Relaxed crystal structures

BaDy2CoO5 (Immm), relaxed in r2SCAN+U:
{"group": "Immm", "cell": {"a": 3.747, "b": 5.772, "c": 11.476}, "sites": [["Ba", "2a", 0, 0, 0], ["Dy", "4j", 0.5, 0, 0.2965], ["Co", "2c", 0.5, 0.5, 0], ["O", "2d", 0.5, 0, 0.5], ["O", "8l", 0, 0.241, 0.3491]]}

K6Co2O5 (P42/mnm), relaxed in r2SCAN+U:
{"group": "P4_2/mnm", "cell": {"a": 6.545, "c": 11.919}, "sites": [["K", "4d", 0, 0.5, 0.25], ["K", "4e", 0, 0, 0.2182], ["K", "4f", 0.3204, 0.3204, 0], ["Co", "4g", 0.2076, 0.7924, 0], ["O", "2a", 0, 0, 0], ["O", "8j", 0.2094, 0.2094, 0.3617]]}

RbNa7Co2O6 (C2/m), relaxed in r2SCAN+U:
{"group": "C2/m", "cell": {"a": 10.708, "b": 4.357, "c": 10.724, "beta": 91.92}, "sites": [["Rb", "2a", 0, 0, 0], ["Na", "2d", 0, 0.5, 0.5], ["Na", "4i", 0.1439, 0, 0.7189], ["Na", "4i", 0.2361, 0, 0.4063], ["Na", "4i", 0.2743, 0, 0.1055], ["Co", "4i", 0.4136, 0, 0.7605], ["O", "4i", 0.3156, 0, 0.8968], ["O", "4i", 0.3236, 0, 0.6045], ["O", "4i", 0.4163, 0, 0.2734]]}

MgCoPt6O12 (Pmmm), relaxed in r2SCAN+U:
{"group": "Pmmm", "cell": {"a": 7.081, "b": 9.918, "c": 3.187}, "sites": [["Co", "1a", 0, 0, 0], ["Mg", "1f", 0.5, 0.5, 0], ["Pt", "1b", 0.5, 0, 0], ["Pt", "1e", 0, 0.5, 0], ["Pt", "4z", 0.25, 0.25, 0.5], ["O", "2n", 0, 0.1483, 0.5], ["O", "2p", 0.5, 0.352, 0.5], ["O", "4y", 0.213, 0.3727, 0], ["O", "4y", 0.2869, 0.1274, 0]]}
